Relaxed structures: Fm-3m TiN(100) on Fm-3m NaBr(100)

2 cells of TiN(100) on 1 of NaBr(100), with [010] along [011]; the film is strained by −1.6% and −1.6% in the plane and +0.8% along its normal. The learned potential PET-MAD placed the film on the substrate, for up to three pairs of terminations. DFT then relaxed up to 6 Å on each side of the interface, with the rest of the substrate held and the rest of the film rigid, and the same atoms of each slab alone.

The interface (7 Br, 12 N, 7 Na and 12 Ti atoms), relaxed in r2SCAN+rVV10:
38
Lattice="4.165 0 0 0 4.165 0 0 0 44.8" pbc="T T F"
Br 2.084 2.077 6.597
Na 0.003 4.162 6.727
Na 2.091 2.085 9.588
Br 0 4.162 9.625
Na 0 0 12.558
Br 2.083 2.083 12.558
Br 0 0 15.503
Na 2.083 2.083 15.503
Na 0 0 18.448
Br 2.083 2.083 18.448
Na 2.078 2.08 21.419
Br 4.16 4.162 21.398
Na 4.159 4.161 24.289
Br 2.073 2.077 24.415
N 4.134 2.067 27.446
N 2.05 4.15 27.446
Ti 2.051 2.067 27.557
Ti 4.133 4.149 27.645
N 2.051 2.067 29.581
N 4.133 4.149 29.595
Ti 4.133 2.067 29.663
Ti 2.05 4.15 29.663
Ti 2.05 2.067 31.711
Ti 4.133 4.149 31.716
N 4.133 2.067 31.781
N 2.05 4.149 31.781
N 2.051 2.066 33.857
Ti 4.133 2.067 33.89
Ti 2.05 4.15 33.89
N 4.134 4.149 33.857
Ti 2.048 2.064 35.977
N 4.132 2.064 35.999
N 2.05 4.147 35.999
Ti 4.13 4.147 35.977
Ti 4.133 2.064 37.996
Ti 2.05 4.146 37.996
N 2.05 2.066 38.197
N 4.133 4.149 38.197

The strained slab of Fm-3m TiN(100) alone (12 N and 12 Ti atoms), relaxed in r2SCAN+rVV10:
24
Lattice="4.165 0 0 0 4.165 0 0 0 24" pbc="T T F"
N 4.128 2.064 6.629
N 2.045 4.147 6.629
Ti 2.045 2.065 6.803
Ti 4.128 4.147 6.803
N 2.045 2.064 8.784
N 4.128 4.147 8.784
Ti 4.128 2.064 8.857
Ti 2.045 4.147 8.857
Ti 2.045 2.064 10.906
Ti 4.128 4.147 10.906
N 4.128 2.064 10.972
N 2.045 4.147 10.972
N 2.046 2.064 13.048
N 4.129 4.146 13.048
Ti 4.128 2.065 13.081
Ti 2.045 4.147 13.081
Ti 2.043 2.062 15.168
N 4.127 2.062 15.19
N 2.045 4.144 15.19
Ti 4.125 4.144 15.168
Ti 4.128 2.062 17.187
Ti 2.045 4.144 17.187
N 2.045 2.064 17.388
N 4.128 4.146 17.388
